Relaxed structures: P213 CoSi(100) on P4/nmm CaHCl(001)

4 cells of CoSi(100) on 5 of CaHCl(001), with [001] along [120]; the film is strained by −2.7% and −2.7% in the plane and +2.5% along its normal. The learned potential PET-MAD placed the film on the substrate, for up to three pairs of terminations. DFT then relaxed up to 6 Å on each side of the interface, with the rest of the substrate held and the rest of the film rigid, and the same atoms of each slab alone.

The interface (30 Ca, 30 Cl, 48 Co, 30 H and 48 Si atoms), relaxed in r2SCAN+rVV10:
186
Lattice="3.8077 7.6155 0 -7.6155 3.8077 0 0 0 46.08" pbc="T T F"
Cl -5.71 3.813 6.629
Cl -1.902 3.813 6.629
Cl 1.905 3.813 6.629
Cl -1.902 7.621 6.629
Cl 1.905 7.621 6.629
Ca -3.806 1.907 7.777
Ca 0.002 1.907 7.777
Ca -3.806 5.715 7.777
Ca 0.002 5.715 7.777
Ca -3.806 9.522 7.777
H -0.001 0.002 9.086
H -1.905 1.907 9.086
H -3.809 3.809 9.086
H -0.001 3.809 9.086
H -5.713 5.715 9.086
H -1.905 5.715 9.086
H 1.902 5.715 9.086
H -3.809 7.617 9.086
H -0.001 7.617 9.086
H -1.905 9.523 9.086
Ca -5.714 3.81 10.398
Ca -1.906 3.811 10.398
Ca 1.901 3.81 10.398
Ca -1.906 7.618 10.398
Ca 1.901 7.618 10.398
Cl -3.808 1.904 11.457
Cl 0 1.904 11.457
Cl -3.808 5.712 11.457
Cl 0 5.712 11.457
Cl -3.808 9.519 11.457
Cl -5.712 3.808 13.501
Cl -1.904 3.808 13.501
Cl 1.904 3.808 13.501
Cl -1.904 7.615 13.501
Cl 1.904 7.615 13.501
Ca -3.808 1.904 14.56
Ca 0 1.904 14.56
Ca -3.808 5.712 14.56
Ca 0 5.712 14.56
Ca -3.808 9.519 14.56
H 0 0 15.883
H -1.904 1.904 15.883
H -3.808 3.808 15.883
H 0 3.808 15.883
H -5.712 5.712 15.883
H -1.904 5.712 15.883
H 1.904 5.712 15.883
H -3.808 7.615 15.883
H 0 7.615 15.883
H -1.904 9.519 15.883
Ca -5.712 3.808 17.205
Ca -1.904 3.808 17.205
Ca 1.904 3.808 17.205
Ca -1.904 7.615 17.205
Ca 1.904 7.615 17.205
Cl -3.808 1.904 18.265
Cl 0 1.904 18.265
Cl -3.808 5.712 18.265
Cl 0 5.712 18.265
Cl -3.808 9.519 18.265
Cl -5.712 3.808 20.308
Cl -1.904 3.808 20.308
Cl 1.904 3.808 20.308
Cl -1.904 7.615 20.308
Cl 1.904 7.615 20.308
Ca -3.809 5.713 21.339
Ca 0.014 5.716 21.34
Ca -3.804 9.504 21.326
Ca -3.801 1.914 21.357
Ca -0.005 1.913 21.374
H -1.903 1.93 22.615
H -3.803 3.851 22.632
H -5.716 5.725 22.636
H 0.022 7.598 22.621
H -1.921 9.5 22.617
H 0.002 3.875 22.693
H -1.894 5.706 22.721
H 1.95 5.708 22.697
H -3.798 7.587 22.687
H -3.813 11.373 22.66
Ca -5.725 3.789 23.898
Ca -1.836 7.607 23.941
Ca 1.91 7.655 23.945
Ca -1.916 3.813 23.989
Ca 1.904 3.809 23.977
Cl -3.804 1.96 24.842
Cl -0.066 1.905 24.908
Cl -4.019 5.623 25.11
Cl -3.583 9.319 25.146
Cl 0.164 5.923 25.171
Co -4.748 5.217 27.548
Co 0.855 7.016 27.518
Co -2.926 9.025 27.509
Co -0.992 3.24 27.645
Si -0.661 8.733 27.599
Si 1.27 3.056 27.69
Si -2.482 4.9 27.665
Si 3.102 6.884 27.674
Si -2.035 1.351 28.201
Si -5.796 3.334 28.238
Si -0.103 5.179 28.349
Si -3.895 7.146 28.34
Co 0.291 1.164 28.512
Co -3.517 3.051 28.495
Co 2.2 4.977 28.53
Co -1.629 6.873 28.491
Co -1.464 9.205 29.731
Co 0.472 3.475 29.821
Si -1.779 3.628 29.811
Co -3.342 5.381 29.766
Si -5.575 5.55 29.796
Co 2.335 7.306 29.791
Si 0.103 7.458 29.783
Si -3.69 9.384 29.803
Si -0.488 1.529 30.65
Si -4.297 3.433 30.635
Si -2.386 7.248 30.645
Co -2.824 1.725 30.689
Co -6.605 3.639 30.694
Si 1.42 5.341 30.663
Co -0.91 5.538 30.699
Co -4.696 7.446 30.703
Co -1.071 3.254 32.008
Co -4.873 5.157 32.005
Co 0.831 7.068 31.998
Co -2.972 8.97 32.001
Si 1.185 3.078 32.059
Si -2.629 4.984 32.054
Si 3.085 6.893 32.055
Si -0.729 8.796 32.052
Co 0.281 1.193 32.935
Si -2.04 1.399 32.887
Co -3.527 3.097 32.935
Si -5.847 3.303 32.887
Co 2.184 5.001 32.935
Si -0.136 5.207 32.887
Co -1.623 6.905 32.935
Si -3.944 7.111 32.887
Co 0.447 3.486 34.242
Co -3.361 5.39 34.242
Co 2.351 7.294 34.242
Co -1.457 9.198 34.242
Si -1.802 3.656 34.293
Si -5.61 5.559 34.293
Si 0.102 7.463 34.293
Si -3.706 9.367 34.293
Si -0.482 1.527 35.119
Si -4.29 3.43 35.119
Si 1.421 5.334 35.119
Si -2.386 7.238 35.119
Co -2.806 1.736 35.162
Co -6.613 3.64 35.162
Co -0.902 5.544 35.162
Co -4.709 7.448 35.162
Co -1.066 3.241 36.438
Co -4.873 5.145 36.438
Co 0.838 7.048 36.438
Co -2.969 8.952 36.438
Si 1.187 3.076 36.518
Si -2.62 4.98 36.518
Si 3.091 6.884 36.518
Si -0.717 8.788 36.518
Co 0.283 1.194 37.343
Co -3.525 3.097 37.343
Co 2.186 5.001 37.343
Co -1.621 6.905 37.343
Si -2.042 1.403 37.363
Si -5.85 3.307 37.363
Si -0.139 5.211 37.363
Si -3.946 7.115 37.363
Co 0.431 3.454 38.629
Co -3.376 5.357 38.629
Co 2.335 7.261 38.629
Co -1.473 9.165 38.629
Si -1.822 3.637 38.873
Si -5.63 5.541 38.873
Si 0.082 7.445 38.873
Si -3.726 9.349 38.873
Co -2.817 1.762 39.496
Co -6.625 3.666 39.496
Co -0.913 5.57 39.496
Co -4.721 7.474 39.496
Si -0.55 1.533 39.568
Si -4.358 3.437 39.568
Si 1.354 5.341 39.568
Si -2.454 7.244 39.568

The strained slab of P213 CoSi(100) alone (48 Co and 48 Si atoms), relaxed in r2SCAN+rVV10:
96
Lattice="3.8077 7.6155 0 -7.6155 3.8077 0 0 0 25.6" pbc="T T F"
Si 1.268 3.03 6.808
Si -2.54 4.934 6.808
Si 3.172 6.838 6.808
Si -0.636 8.741 6.808
Co -0.995 3.258 6.851
Co -4.803 5.162 6.851
Co 0.909 7.066 6.851
Co -2.899 8.97 6.851
Si -2 1.383 7.493
Si -5.808 3.287 7.493
Si -0.096 5.191 7.493
Si -3.904 7.094 7.493
Co 0.305 1.158 7.709
Co -3.503 3.062 7.709
Co 2.209 4.966 7.709
Co -1.599 6.87 7.709
Co 0.49 3.494 8.992
Si -1.76 3.663 9.006
Co -3.318 5.398 8.992
Si -5.568 5.567 9.006
Co 2.394 7.302 8.992
Si 0.144 7.471 9.006
Co -1.414 9.206 8.992
Si -3.664 9.374 9.006
Si -0.46 1.545 9.852
Co -2.784 1.743 9.909
Si -4.267 3.449 9.852
Co -6.592 3.646 9.909
Si 1.444 5.353 9.852
Co -0.88 5.55 9.909
Si -2.363 7.257 9.852
Co -4.688 7.454 9.909
Co -1.047 3.265 11.214
Co -4.854 5.169 11.214
Co 0.857 7.073 11.214
Co -2.951 8.977 11.214
Si 1.201 3.092 11.264
Si -2.606 4.996 11.264
Si 3.105 6.9 11.264
Si -0.702 8.804 11.264
Co 0.304 1.203 12.146
Si -2.016 1.409 12.098
Co -3.504 3.107 12.146
Si -5.824 3.313 12.098
Co 2.208 5.011 12.146
Si -0.112 5.216 12.098
Co -1.6 6.915 12.146
Si -3.92 7.12 12.098
Co 0.47 3.496 13.453
Si -1.778 3.665 13.504
Co -3.337 5.4 13.453
Si -5.586 5.569 13.504
Co 2.374 7.304 13.453
Si 0.125 7.473 13.504
Co -1.433 9.208 13.453
Si -3.682 9.377 13.504
Si -0.459 1.536 14.329
Si -4.267 3.44 14.329
Si 1.445 5.344 14.329
Si -2.363 7.248 14.329
Co -2.782 1.746 14.373
Co -6.59 3.65 14.373
Co -0.878 5.554 14.373
Co -4.686 7.457 14.373
Co -1.042 3.251 15.649
Co -4.85 5.154 15.649
Co 0.862 7.058 15.649
Co -2.946 8.962 15.649
Si 1.211 3.086 15.729
Si -2.597 4.99 15.729
Si 3.115 6.894 15.729
Si -0.693 8.798 15.729
Co 0.306 1.203 16.553
Si -2.019 1.413 16.574
Co -3.502 3.107 16.553
Si -5.827 3.317 16.574
Co 2.21 5.011 16.553
Si -0.115 5.221 16.574
Co -1.598 6.915 16.553
Si -3.923 7.125 16.574
Co 0.455 3.463 17.84
Co -3.353 5.367 17.84
Co 2.358 7.271 17.84
Co -1.449 9.175 17.84
Si -1.799 3.647 18.083
Si -5.606 5.551 18.083
Si 0.105 7.455 18.083
Si -3.703 9.359 18.083
Co -2.793 1.772 18.707
Co -6.601 3.676 18.707
Co -0.89 5.58 18.707
Co -4.697 7.484 18.707
Si -0.527 1.543 18.779
Si -4.335 3.447 18.779
Si 1.377 5.35 18.779
Si -2.431 7.254 18.779
